Relaxed structures from a DFT study of interstitial Pd in PdAl (P213)

They can include metastable forms and reference structures, such as a clean host or a free molecule. Learned potentials proposed many of the starting structures, and made any amorphous part.

A periodic cell (Al64Pd65), relaxed in r2SCAN:
129
Lattice="9.731 9.731 0 9.731 0 9.731 9.731 -9.731 0" pbc="T T T"
Al 11.4 -6.151 0.452
Pd 10.294 -9.168 0.563
Pd 5.599 -4.177 0.706
Pd 15.338 -4.121 0.698
Pd 10.39 -4 0.715
Al 6.567 -1.71 0.748
Pd 5.73 0.715 0.659
Pd 10.456 0.725 0.725
Pd 15.318 0.715 0.722
Al 6.625 3.222 0.738
Pd 10.453 5.587 0.716
Al 16.273 -1.676 0.754
Al 11.424 -1.641 0.772
Al 11.413 3.19 0.756
Al 16.297 3.176 0.766
Al 11.407 8.046 0.759
Pd 9.049 -6.576 1.706
Pd 14.057 -6.483 1.652
Al 8.044 -4.113 1.679
Al 12.938 -4.087 1.705
Pd 4.195 -1.856 1.697
Pd 8.991 -1.683 1.723
Pd 13.881 -1.706 1.719
Pd 18.725 -1.733 1.726
Al 3.58 0.452 1.67
Al 8.09 0.772 1.693
Al 12.921 0.755 1.683
Al 17.777 0.759 1.677
Pd 13.882 3.144 1.706
Pd 9.031 3.163 1.71
Al 8.061 5.624 1.675
Al 12.913 5.567 1.653
Pd 11.771 -7.691 2.041
Pd 6.564 -0.716 3.136
Pd 11.437 4.151 3.144
Pd 16.329 -5.571 3.163
Pd 11.383 -5.405 3.248
Al 15.354 -3.194 3.186
Al 10.469 -3.106 3.223
Pd 11.441 -0.7 3.163
Pd 16.301 -0.726 3.154
Pd 21.168 -0.682 3.155
Al 5.644 1.705 3.208
Al 10.486 1.682 3.191
Al 15.298 1.653 3.182
Pd 16.3 4.132 3.151
Al 15.371 6.507 3.199
Al 10.496 6.566 3.177
Al 19.914 1.67 3.581
Al 13.821 -5.641 4.09
Pd 17.74 -3.161 4.146
Pd 8.007 -3.143 4.146
Al 13.834 -0.757 4.113
Al 18.694 -0.787 4.127
Al 8.959 -0.738 4.115
Pd 8.024 1.719 4.15
Al 8.974 4.113 4.103
Al 13.831 4.1 4.1
Al 18.656 4.14 4.121
Pd 12.882 6.569 4.132
Al 13.852 8.925 4.14
Pd 12.894 -3.133 4.16
Pd 12.875 1.706 4.151
Pd 17.606 1.697 4.195
Pd 12.979 -8.08 4.326
Pd 15.341 -9.033 5.607
Al 16.268 -6.546 5.623
Pd 15.309 -4.153 5.579
Pd 10.429 -4.124 5.61
Pd 20.168 -4.132 5.554
Al 11.405 -1.67 5.624
Al 16.263 -1.684 5.614
Al 21.14 -1.687 5.618
Pd 10.446 0.722 5.587
Pd 15.285 0.706 5.599
Al 11.384 3.182 5.567
Al 16.238 3.199 5.641
Al 21.167 3.208 5.644
Pd 15.313 5.582 5.582
Al 16.271 8.049 5.618
Pd 20.177 0.659 5.731
Al 12.916 -4.108 6.538
Al 17.778 -4.118 6.532
Al 8.055 0.754 6.542
Al 12.93 5.64 6.508
Al 17.78 5.618 6.54
Pd 13.891 -6.568 6.598
Pd 18.736 -6.577 6.57
Pd 9.003 -1.726 6.559
Pd 13.876 -1.722 6.57
Pd 18.721 -1.72 6.581
Pd 23.607 -1.724 6.588
Al 17.752 0.748 6.567
Al 22.684 0.738 6.625
Al 12.908 0.765 6.566
Pd 18.746 3.136 6.564
Pd 13.863 3.151 6.569
Pd 21.159 -5.536 7.875
Pd 16.301 -5.586 8.009
Al 15.345 -3.199 8.048
Al 20.209 -3.164 8.021
Pd 11.457 -0.737 7.998
Pd 16.312 -0.741 8.011
Pd 21.185 -0.74 8.048
Pd 26.021 -0.728 8.005
Al 10.49 1.676 8.046
Al 15.349 1.678 8.044
Pd 16.319 4.145 8.007
Pd 21.181 4.15 8.025
Al 15.349 6.54 8.049
Al 20.234 1.693 8.09
Al 25.086 1.674 8.061
Al 20.216 6.542 8.055
Al 13.857 -0.768 8.944
Al 13.871 4.121 8.926
Al 18.65 8.919 8.92
Pd 17.729 -8.005 8.994
Al 18.675 -5.605 8.963
Pd 12.885 -3.161 9.005
Pd 17.742 -3.15 8.99
Pd 22.598 -3.167 9.015
Al 18.707 -0.755 8.977
Al 23.577 -0.772 8.993
Pd 12.886 1.706 9.049
Pd 17.779 1.723 8.992
Pd 22.625 1.71 9.031
Al 18.724 4.114 8.959
Al 23.575 4.103 8.974
Pd 17.736 6.559 9.003

A periodic cell (Al64Pd65), relaxed in r2SCAN:
129
Lattice="9.731 9.731 0 9.731 0 9.731 9.731 -9.731 0" pbc="T T T"
Pd 2.828 -0.388 0.398
Al 11.392 -6.515 0.733
Pd 5.606 -4.161 0.712
Pd 10.45 -4.135 0.719
Pd 15.34 -4.111 0.715
Al 16.241 -1.656 0.745
Pd 5.551 0.726 0.732
Pd 10.449 0.716 0.733
Pd 15.299 0.735 0.728
Pd 10.405 5.447 0.742
Pd 10.274 -8.912 0.786
Al 6.553 -1.669 0.761
Al 11.409 -1.673 0.755
Al 11.418 3.139 0.785
Al 6.556 3.19 0.76
Al 16.27 3.196 0.763
Al 11.019 7.755 0.768
Pd 8.993 -6.549 1.74
Pd 13.941 -6.428 1.722
Al 8.057 -4.104 1.684
Al 12.907 -4.069 1.666
Pd 9.012 -1.713 1.716
Pd 13.875 -1.703 1.713
Al 8.033 0.748 1.672
Al 12.917 0.762 1.683
Al 17.705 0.794 1.7
Pd 9.001 3.126 1.732
Pd 13.877 3.159 1.723
Al 8.033 5.593 1.69
Al 12.923 5.618 1.679
Pd 18.6 -1.713 1.779
Pd 4.306 -1.866 1.875
Al 3.198 1.153 1.986
Pd 11.437 -0.718 3.138
Pd 21.176 -0.722 3.121
Pd 11.463 -5.595 3.154
Pd 16.319 -5.578 3.179
Al 10.485 -3.2 3.176
Al 15.354 -3.183 3.193
Pd 6.601 -0.702 3.175
Pd 16.282 -0.705 3.178
Al 5.655 1.698 3.205
Al 10.487 1.675 3.195
Al 15.338 1.687 3.21
Al 20.191 1.693 3.244
Pd 11.445 4.142 3.164
Pd 16.326 4.131 3.166
Al 10.473 6.535 3.224
Al 15.411 6.491 3.249
Al 13.852 -5.592 4.147
Pd 12.877 -3.168 4.121
Al 8.976 -0.754 4.108
Al 13.828 -0.735 4.079
Al 18.713 -0.75 4.125
Pd 12.881 1.722 4.144
Al 8.986 4.104 4.122
Al 13.846 4.114 4.114
Al 18.713 4.112 4.12
Al 13.841 8.979 4.122
Pd 8.04 -3.156 4.164
Pd 17.75 -3.169 4.158
Pd 8.029 1.717 4.16
Pd 17.743 1.717 4.162
Pd 12.873 6.566 4.171
Pd 12.903 -7.964 4.293
Al 11.377 -1.69 5.544
Pd 15.325 -9.005 5.599
Al 16.283 -6.545 5.637
Pd 10.454 -4.153 5.581
Pd 15.34 -4.148 5.588
Pd 20.185 -4.15 5.599
Al 16.309 -1.681 5.602
Al 21.154 -1.663 5.603
Pd 10.44 0.735 5.571
Pd 15.316 0.708 5.605
Pd 20.198 0.722 5.6
Al 11.414 3.195 5.632
Al 16.282 3.19 5.629
Pd 15.328 5.577 5.61
Al 16.276 8.057 5.627
Al 21.131 3.212 5.662
Pd 13.884 -1.769 6.438
Al 8.062 0.757 6.546
Al 12.895 0.78 6.524
Al 17.823 0.771 6.529
Al 12.925 5.633 6.545
Pd 13.894 -6.56 6.615
Pd 18.752 -6.58 6.59
Al 12.921 -4.115 6.551
Al 17.799 -4.112 6.556
Pd 8.99 -1.73 6.562
Pd 18.776 -1.723 6.57
Pd 23.615 -1.706 6.582
Al 22.677 0.754 6.602
Pd 13.902 3.178 6.559
Pd 18.749 3.154 6.587
Al 17.791 5.621 6.551
Pd 11.352 -0.776 7.843
Pd 16.321 -5.589 8.024
Pd 21.167 -5.561 8.009
Al 15.368 -3.215 8.043
Pd 16.455 -0.731 7.974
Pd 21.187 -0.723 8.018
Pd 26.037 -0.709 8.019
Al 15.405 1.712 8.048
Pd 21.18 4.141 8.037
Pd 16.324 4.16 8.024
Al 20.21 6.497 8.029
Al 20.228 -3.185 8.056
Al 10.509 1.662 8.079
Al 20.231 1.672 8.069
Al 25.087 1.685 8.066
Al 15.372 6.565 8.054
Al 14.147 -0.758 8.588
Pd 12.948 1.898 8.921
Al 13.862 4.197 8.946
Pd 17.732 -7.999 9.006
Al 18.708 -5.622 8.984
Pd 17.761 -3.154 9.015
Pd 12.893 -3.11 9.014
Pd 22.621 -3.128 9.006
Al 18.764 -0.775 8.987
Al 23.575 -0.746 8.979
Pd 17.762 1.704 9.018
Pd 22.625 1.723 9.025
Al 18.69 4.079 8.97
Al 23.565 4.138 8.992
Pd 17.766 6.587 9.033
Al 18.686 9.008 8.961
